Relaxed structures: P21/m Ta2Se3(10-1) on Fm-3m Cu(100)

3 cells of Ta2Se3(10-1) on 16 of Cu(100), with [010] along [011]; the film is strained by +1.8% and −1.5% in the plane and −0.1% along its normal. The learned potential PET-MAD placed the film on the substrate, for up to three pairs of terminations. DFT then relaxed up to 6 Å on each side of the interface, with the rest of the substrate held and the rest of the film rigid, and the same atoms of each slab alone.

The interface (112 Cu, 36 Se and 24 Ta atoms), relaxed in r2SCAN+rVV10:
172
Lattice="10.0957 0 0 0 10.0957 0 0 0 35.84" pbc="T T F"
Cu 0 2.523 6.912
Cu 2.524 2.523 6.912
Cu 5.048 2.523 6.912
Cu 7.572 2.523 6.912
Cu 0 5.047 6.912
Cu 2.524 5.047 6.912
Cu 5.048 5.047 6.912
Cu 7.572 5.047 6.912
Cu 0 7.571 6.912
Cu 2.524 7.571 6.912
Cu 5.048 7.571 6.912
Cu 7.572 7.571 6.912
Cu 0 10.095 6.912
Cu 2.524 10.095 6.912
Cu 5.048 10.095 6.912
Cu 7.572 10.095 6.912
Cu 1.261 1.261 8.63
Cu 3.785 1.261 8.63
Cu 6.309 1.261 8.63
Cu 8.833 1.261 8.63
Cu 1.261 3.784 8.63
Cu 3.785 3.784 8.63
Cu 6.309 3.784 8.63
Cu 8.833 3.784 8.63
Cu 1.261 6.308 8.63
Cu 3.785 6.308 8.63
Cu 6.309 6.308 8.63
Cu 8.833 6.308 8.63
Cu 1.261 8.832 8.63
Cu 3.785 8.832 8.63
Cu 6.309 8.832 8.63
Cu 8.833 8.832 8.63
Cu 0.001 0.001 10.408
Cu 2.525 0.001 10.408
Cu 5.048 0.001 10.408
Cu 7.572 0.001 10.408
Cu 0.001 2.525 10.408
Cu 2.525 2.525 10.408
Cu 5.048 2.525 10.408
Cu 7.572 2.525 10.408
Cu 0.001 5.049 10.408
Cu 2.525 5.049 10.408
Cu 5.048 5.049 10.408
Cu 7.572 5.049 10.408
Cu 0.001 7.573 10.408
Cu 2.525 7.573 10.408
Cu 5.048 7.573 10.408
Cu 7.572 7.573 10.408
Cu 1.262 1.262 12.162
Cu 3.786 1.262 12.162
Cu 6.31 1.262 12.162
Cu 8.834 1.262 12.162
Cu 1.262 3.786 12.162
Cu 3.786 3.786 12.162
Cu 6.31 3.786 12.162
Cu 8.834 3.786 12.162
Cu 1.262 6.31 12.162
Cu 3.786 6.31 12.162
Cu 6.31 6.31 12.162
Cu 8.834 6.31 12.162
Cu 1.262 8.834 12.162
Cu 3.786 8.834 12.162
Cu 6.31 8.834 12.162
Cu 8.834 8.834 12.162
Cu 2.533 -0.001 13.933
Cu 5.039 0 13.933
Cu 0.006 2.533 13.91
Cu 2.53 2.545 13.91
Cu 5.042 2.546 13.91
Cu 7.566 2.533 13.91
Cu 2.518 5.071 13.941
Cu 5.053 5.072 13.941
Cu 7.575 5.063 13.925
Cu 10.092 5.062 13.924
Cu 0.006 7.57 13.93
Cu 2.528 7.567 13.936
Cu 5.043 7.567 13.937
Cu 7.565 7.57 13.93
Cu 0.009 10.083 13.93
Cu 7.562 10.084 13.93
Cu 1.282 1.289 15.674
Cu 3.786 1.314 15.692
Cu 6.29 1.291 15.675
Cu 8.833 1.267 15.65
Cu 1.253 3.817 15.697
Cu 3.785 3.839 15.71
Cu 6.318 3.819 15.698
Cu 8.834 3.803 15.691
Cu 8.833 6.32 15.722
Cu 1.276 8.809 15.724
Cu 3.786 8.82 15.73
Cu 6.295 8.81 15.725
Cu 8.832 8.799 15.718
Cu 1.258 6.323 15.754
Cu 3.785 6.327 15.774
Cu 6.312 6.323 15.755
Cu 2.529 0.027 17.414
Cu 5.042 0.029 17.417
Cu 7.564 0 17.355
Cu 7.588 2.518 17.417
Cu 10.081 2.515 17.416
Cu 2.503 2.586 17.423
Cu 5.067 2.588 17.422
Cu 0.006 10.095 17.354
Cu 0.01 5.076 17.492
Cu 7.559 5.077 17.494
Cu 2.529 5.12 17.558
Cu 5.043 5.122 17.56
Cu 0.005 7.545 17.554
Cu 7.563 7.545 17.554
Cu 2.527 7.576 17.553
Cu 5.042 7.578 17.553
Se 3.767 0.709 19.518
Se 8.814 3.925 19.548
Se 0.385 0.672 19.588
Se 7.15 0.673 19.586
Se 2.106 3.854 19.638
Se 5.429 3.851 19.64
Se 8.815 7.817 19.853
Se 2.1 7.87 19.959
Se 5.435 7.872 19.961
Ta 0.465 5.918 20.259
Ta 3.77 5.906 20.266
Ta 7.066 5.918 20.257
Ta 0.408 2.581 21.255
Ta 3.767 2.563 21.28
Ta 7.126 2.58 21.257
Ta 2.11 0.087 21.413
Ta 5.425 0.088 21.412
Ta 8.814 0.066 21.427
Ta 8.815 6.865 22.307
Ta 2.097 6.859 22.371
Ta 5.438 6.859 22.373
Se 3.767 4.947 22.678
Se 0.397 4.964 22.662
Se 7.137 4.963 22.662
Se 2.071 1.988 23.084
Se 5.462 1.988 23.085
Se 8.816 1.99 23.064
Se 0.408 8.846 23.126
Se 7.126 8.847 23.126
Se 3.767 8.861 23.145
Se 2.084 6.698 25.475
Se 5.449 6.698 25.475
Se 8.814 6.698 25.475
Se 0.401 3.546 25.566
Se 3.766 3.546 25.566
Se 7.131 3.546 25.566
Se 2.086 0.583 25.796
Se 5.451 0.583 25.796
Se 8.816 0.583 25.796
Ta 0.403 8.729 26.097
Ta 3.768 8.729 26.097
Ta 7.133 8.729 26.097
Ta 0.4 5.452 27.234
Ta 3.765 5.452 27.234
Ta 7.131 5.452 27.234
Ta 2.082 2.925 27.363
Ta 5.447 2.925 27.363
Ta 8.813 2.925 27.363
Ta 2.081 9.744 28.128
Ta 5.446 9.744 28.128
Ta 8.811 9.744 28.128
Se 0.4 7.878 28.618
Se 3.765 7.878 28.618
Se 7.13 7.878 28.618
Se 0.402 1.544 28.933
Se 3.767 1.544 28.933
Se 7.133 1.544 28.933
Se 2.083 4.83 29.068
Se 5.448 4.83 29.068
Se 8.813 4.83 29.068

The strained slab of P21/m Ta2Se3(10-1) alone (36 Se and 24 Ta atoms), relaxed in r2SCAN+rVV10:
60
Lattice="10.0957 0 0 0 10.0957 0 0 0 23.04" pbc="T T F"
Se 0.352 0.799 6.644
Se 7.171 0.804 6.651
Se 3.77 0.719 6.831
Se 2.082 4.03 6.811
Se 5.44 4.027 6.827
Se 8.814 4.028 6.764
Se 2.059 7.789 7.206
Se 5.471 7.781 7.204
Se 8.81 7.785 7.205
Ta 0.387 5.893 7.687
Ta 3.762 5.906 7.692
Ta 7.143 5.884 7.686
Ta 0.364 2.639 8.405
Ta 7.187 2.639 8.419
Ta 3.729 2.677 8.431
Ta 1.897 0.132 8.534
Ta 5.644 0.111 8.544
Ta 8.806 0.118 8.584
Ta 2.076 6.935 9.709
Ta 5.448 6.931 9.707
Ta 8.813 6.919 9.7
Se 0.399 5 10.049
Se 7.131 4.997 10.049
Se 3.76 5.011 10.054
Se 2.062 2.029 10.217
Se 5.449 2.028 10.192
Se 8.819 2.043 10.26
Se 3.766 8.94 10.33
Se 7.138 8.948 10.368
Se 0.392 8.955 10.365
Se 2.081 6.79 12.715
Se 5.446 6.79 12.715
Se 8.812 6.79 12.715
Se 0.398 3.639 12.806
Se 3.763 3.639 12.806
Se 7.129 3.639 12.806
Se 2.083 0.675 13.035
Se 5.449 0.675 13.035
Se 8.814 0.675 13.035
Ta 0.4 8.821 13.337
Ta 3.765 8.821 13.337
Ta 7.13 8.821 13.337
Ta 0.398 5.545 14.474
Ta 3.763 5.545 14.474
Ta 7.128 5.545 14.474
Ta 2.08 3.017 14.603
Ta 5.445 3.017 14.603
Ta 8.81 3.017 14.603
Ta 2.078 9.836 15.368
Ta 5.444 9.836 15.368
Ta 8.809 9.836 15.368
Se 0.397 7.97 15.857
Se 3.763 7.97 15.857
Se 7.128 7.97 15.857
Se 0.4 1.636 16.173
Se 3.765 1.636 16.173
Se 7.13 1.636 16.173
Se 2.08 4.923 16.308
Se 5.445 4.923 16.308
Se 8.811 4.923 16.308
